Relaxed surfaces of SrSc3S4 (R-3m)

Miller indices refer to the conventional cell with roughly a = 3.8 Å, c = 37.6 Å. A slab's termination, or an adsorbate's site, needn't be the most stable one. Unless it was free, the lattice is the bulk crystal's, which may come from another functional.

A (01-18) slab (16 S, 12 Sc and 4 Sr atoms), relaxed in r2SCAN:
32
Lattice="3.7994 0 0 0 15.3168 0 0 0 23.884" pbc="T T F"
S 0 3.632 7.569
Sr 1.9 5.946 7.653
S 0 8.182 7.846
S 0 0.009 7.851
S 0 11.75 7.922
Sc 1.9 1.766 8.049
Sc 1.9 9.976 8.227
Sc 1.9 13.581 8.269
S 1.9 1.823 10.54
Sr 0 4.029 10.5
Sc 0 15.308 10.544
S 1.9 6.217 10.56
Sc 0 8.051 10.599
Sc 0 11.675 10.637
S 1.9 9.853 10.669
S 1.9 13.504 10.733
S 0 7.942 13.151
Sc 1.9 9.771 13.247
S 0 11.593 13.215
S 0 4.307 13.344
Sc 1.9 6.138 13.34
Sc 1.9 13.395 13.285
S 0 15.229 13.324
Sr 1.9 2.1 13.384
Sc 0 7.865 15.616
Sc 0 11.47 15.657
Sc 0 4.364 15.835
S 1.9 6.12 16.033
S 1.9 9.696 15.962
S 1.9 13.264 16.038
Sr 0 0.183 16.231
S 1.9 2.497 16.315

A (01-18) slab with S8Sc6 beyond the crystal's formula (32 S, 24 Sc and 6 Sr atoms), relaxed in r2SCAN:
62
Lattice="7.5989 0 0 0 15.3168 0 0 0 23.884" pbc="T T F"
Sr 1.903 5.881 7.536
S 0.055 3.424 7.582
S 3.745 3.426 7.587
S 0.033 8.182 7.942
S 3.766 8.187 7.941
S 3.807 11.692 7.933
S 7.591 11.691 7.917
S 3.808 15.238 7.898
S 7.591 15.24 7.907
Sc 5.699 1.74 8.029
Sc 1.9 1.709 8.057
Sc 1.896 9.925 8.232
Sc 5.702 9.87 8.21
Sc 1.896 13.488 8.283
Sc 5.702 13.486 8.28
Sr 3.837 4.061 10.423
Sr 7.56 4.06 10.416
S 5.7 1.788 10.544
S 1.899 6.201 10.526
S 1.899 1.803 10.563
S 5.699 6.236 10.618
Sc 3.815 8.004 10.596
Sc 7.583 8.002 10.596
Sc 3.801 11.713 10.64
Sc 7.597 11.705 10.612
Sc 0.004 15.238 10.606
Sc 3.794 15.225 10.597
S 5.697 9.85 10.66
S 1.901 9.851 10.679
S 1.895 13.477 10.744
S 5.703 13.482 10.742
S 0.005 7.969 13.14
S 3.795 7.964 13.143
Sc 5.697 9.733 13.244
S 3.801 11.596 13.224
S 7.597 11.595 13.205
S 0.001 4.326 13.321
S 3.799 4.341 13.34
Sc 1.896 6.208 13.278
Sc 5.704 6.221 13.287
Sc 1.902 9.742 13.272
Sc 1.915 13.444 13.288
Sc 5.683 13.442 13.288
S 3.799 15.21 13.266
S 0.001 15.245 13.358
Sr 1.939 2.069 13.468
Sr 5.661 2.068 13.461
Sc 0.004 7.958 15.601
Sc 3.797 7.96 15.604
Sc 0.004 11.521 15.652
Sc 3.796 11.576 15.674
Sc 0 4.42 15.827
Sc 3.799 4.389 15.855
S 1.867 13.264 15.942
S 5.733 13.259 15.943
S 1.908 6.206 15.977
S 5.691 6.208 15.986
S 1.908 9.755 15.967
S 5.692 9.754 15.951
Sr 7.595 0.248 16.348
S 1.845 2.705 16.302
S 5.753 2.703 16.297

A (01-18) slab with S6Sc4 beyond the crystal's formula (38 S, 28 Sc and 8 Sr atoms), relaxed in r2SCAN:
74
Lattice="3.7994 0 0 0 30.6337 0 0 0 29.0161" pbc="T T F"
S 0 26.523 7.743
S 0 23.055 7.869
S 0 19.572 7.994
Sc 1.9 24.914 8.059
Sc 1.9 21.203 8.18
Sr 0 0.365 10.132
S 1.9 28.763 10.12
S 1.9 13.257 10.221
Sr 0 15.545 10.227
Sc 0 26.902 10.231
S 1.9 2.591 10.394
S 1.9 6.127 10.501
S 1.9 9.672 10.477
Sc 0 19.482 10.534
S 1.9 25.018 10.532
S 1.9 17.685 10.593
S 1.9 21.326 10.646
Sc 0 23.161 10.574
Sc 0 11.417 10.68
Sc 0 4.367 10.785
Sc 0 7.936 10.872
S 0 26.808 12.948
Sr 1.9 29.022 12.999
S 0 0.586 13.071
Sc 1.9 2.408 13.141
Sc 1.9 24.942 13.109
S 0 4.212 13.224
Sc 1.9 6.034 13.218
Sc 1.9 9.641 13.173
S 0 11.47 13.173
Sr 1.9 13.666 13.158
S 0 15.843 13.214
Sc 1.9 17.667 13.225
S 0 19.493 13.193
Sc 1.9 21.368 13.203
S 0 23.158 13.189
S 0 7.848 13.333
S 1.9 2.289 15.683
Sc 0 0.496 15.843
Sc 0 4.103 15.798
S 1.9 5.924 15.792
S 1.9 17.612 15.827
Sc 0 19.402 15.813
S 1.9 21.277 15.824
Sc 0 23.103 15.791
S 1.9 24.927 15.802
S 1.9 29.3 15.843
Sc 0 7.728 15.876
S 1.9 9.551 15.945
Sc 0 15.828 15.907
Sr 0 27.104 15.858
Sr 0 11.748 16.017
S 1.9 13.962 16.069
Sc 1.9 2.201 18.144
Sc 1.9 5.769 18.231
Sc 1.9 29.353 18.336
Sc 1.9 17.609 18.442
S 0 19.444 18.37
S 0 23.085 18.423
S 0 0.464 18.539
S 0 4.009 18.515
S 0 15.752 18.484
Sc 1.9 21.288 18.482
S 0 7.545 18.622
Sc 1.9 13.868 18.785
Sr 1.9 25.225 18.789
S 0 27.513 18.796
Sr 1.9 9.771 18.884
S 0 12.007 18.896
Sc 0 19.567 20.836
Sc 0 15.856 20.957
S 1.9 21.198 21.022
S 1.9 17.715 21.147
S 1.9 14.247 21.273

A (01-18) slab with S4ScSr beyond the crystal's formula (32 S, 22 Sc and 8 Sr atoms), relaxed in r2SCAN:
62
Lattice="7.5989 0 0 0 15.3168 0 0 0 23.884" pbc="T T F"
S 3.809 3.626 7.581
S 7.587 3.627 7.567
Sr 1.904 5.932 7.672
Sr 5.697 5.929 7.658
S 3.816 8.147 7.831
S 3.724 0.049 7.924
S 0.068 0.05 7.926
S 7.586 8.143 7.873
Sc 5.695 1.732 8.042
S 0.077 11.657 7.97
S 3.724 11.669 7.999
Sc 1.898 1.831 8.055
Sc 1.911 9.891 8.243
Sc 5.694 9.994 8.217
Sc 1.894 13.527 8.246
S 1.898 1.819 10.543
S 5.697 1.801 10.521
Sr 3.806 4.026 10.518
Sr 7.591 4.016 10.493
S 1.904 6.201 10.581
S 5.697 6.206 10.577
Sc 3.81 8.046 10.584
Sc 7.595 8.006 10.647
Sc 7.598 11.683 10.607
Sc 3.803 15.266 10.58
Sc 7.588 15.271 10.581
S 1.902 9.828 10.692
S 5.7 9.848 10.662
Sc 3.795 11.694 10.651
S 1.895 13.491 10.7
S 5.696 13.487 10.668
S 0.005 7.955 13.184
S 3.802 7.959 13.216
Sc 5.703 9.752 13.233
S 3.798 11.598 13.222
S 7.596 11.618 13.192
Sc 1.904 13.44 13.237
S 0.001 4.31 13.341
Sc 1.911 6.175 13.303
Sc 5.695 6.18 13.305
Sc 1.901 9.763 13.277
Sc 5.689 13.4 13.3
S 3.801 15.241 13.307
S 7.595 15.245 13.303
Sr 1.907 2.114 13.391
Sr 5.693 2.103 13.366
S 3.802 4.329 13.363
Sc 0.006 7.919 15.638
Sc 7.588 11.555 15.641
Sc 3.805 11.452 15.667
Sc 0.002 4.298 15.829
Sc 3.803 4.398 15.842
S 1.823 9.789 15.914
S 5.775 9.777 15.885
S 1.832 6.079 15.958
S 5.774 6.08 15.96
S 1.913 13.303 16.011
S 5.683 13.299 16.053
Sr 3.801 0.2 16.226
Sr 7.595 0.197 16.212
S 1.911 2.502 16.317
S 5.689 2.503 16.304

A (01-18) slab with S4Sc2 beyond the crystal's formula (36 S, 26 Sc and 8 Sr atoms), relaxed in r2SCAN:
70
Lattice="3.7994 0 0 0 30.6337 0 0 0 28.7539" pbc="T T F"
S 0 0.319 7.888
S 0 3.746 7.887
Sc 1.9 2.062 8.01
S 1.9 9.328 10.011
S 1.9 24.552 10.011
Sr 0 26.86 10.044
Sr 0 11.621 10.074
S 1.9 13.848 10.278
S 1.9 20.953 10.299
Sc 0 0.141 10.357
Sc 0 3.962 10.406
S 1.9 5.744 10.376
S 1.9 17.398 10.357
S 1.9 2.034 10.519
Sc 0 7.486 10.468
Sc 0 22.707 10.486
S 1.9 29.002 10.452
Sc 0 15.636 10.658
Sc 0 19.211 10.709
Sr 1.9 9.711 12.942
Sr 1.9 24.974 12.934
S 0 0.179 13.022
S 0 3.844 13.04
Sc 1.9 5.623 13.038
S 0 7.494 12.963
S 0 11.887 12.987
Sc 1.9 13.713 13.027
Sc 1.9 20.942 12.995
S 0 22.772 12.975
S 0 27.153 13.026
Sc 1.9 2.056 13.134
S 0 15.511 13.103
Sc 1.9 17.328 13.067
Sc 1.9 28.968 13.124
S 0 19.148 13.175
Sc 0 0.066 15.62
Sc 0 3.788 15.629
S 1.9 13.608 15.579
S 1.9 1.943 15.732
S 1.9 5.603 15.728
Sc 0 15.428 15.686
S 1.9 17.245 15.651
Sc 0 19.043 15.727
Sc 0 27.133 15.716
S 1.9 28.911 15.714
Sr 0 7.782 15.82
S 1.9 9.984 15.779
Sc 0 11.814 15.759
S 1.9 20.869 15.766
Sr 0 23.045 15.812
S 1.9 25.262 15.791
Sc 1.9 13.545 18.045
Sc 1.9 17.12 18.096
S 0 0.088 18.235
S 0 3.754 18.301
Sc 1.9 10.049 18.268
Sc 1.9 25.27 18.286
Sc 1.9 28.793 18.347
Sc 1.9 1.982 18.397
S 0 15.358 18.397
S 0 27.012 18.378
S 0 11.803 18.455
S 0 18.908 18.476
Sr 1.9 5.896 18.71
S 0 8.204 18.743
Sr 1.9 21.134 18.68
S 0 23.428 18.743
Sc 0 0.06 20.744
S 1.9 1.803 20.866
S 1.9 29.01 20.866

A (01-18) slab with S8Sc6 beyond the crystal's formula (20 S, 15 Sc and 3 Sr atoms), relaxed in r2SCAN:
38
Lattice="3.7994 0 0 0 15.3168 0 0 0 26.581" pbc="T T F"
S 0 3.11 7.416
Sc 1.9 1.592 7.895
S 0 15.045 7.872
S 0 11.563 7.964
S 0 8.104 8.114
Sc 1.9 9.737 8.259
Sc 1.9 13.321 8.285
Sr 0 4.14 10.088
S 1.9 1.79 10.412
Sc 0 7.989 10.625
Sc 0 15.186 10.556
S 1.9 6.229 10.716
S 1.9 9.827 10.734
Sc 0 11.68 10.672
S 1.9 13.443 10.729
Sr 1.9 2.122 13.291
S 0 4.311 13.294
Sc 1.9 6.128 13.33
S 0 7.959 13.272
Sc 1.9 9.781 13.291
S 0 11.602 13.309
Sc 1.9 13.433 13.251
S 0 15.25 13.287
S 1.9 9.734 15.847
S 1.9 6.118 15.852
Sc 0 7.881 15.909
S 1.9 13.332 15.865
Sc 0 4.375 16.025
Sc 0 11.572 15.956
S 1.9 2.454 16.169
Sr 0 0.104 16.493
Sc 1.9 6.24 18.296
Sc 1.9 9.824 18.322
S 0 11.457 18.467
S 0 7.998 18.617
Sc 1.9 2.652 18.687
S 0 4.516 18.709
S 0 1.135 19.165
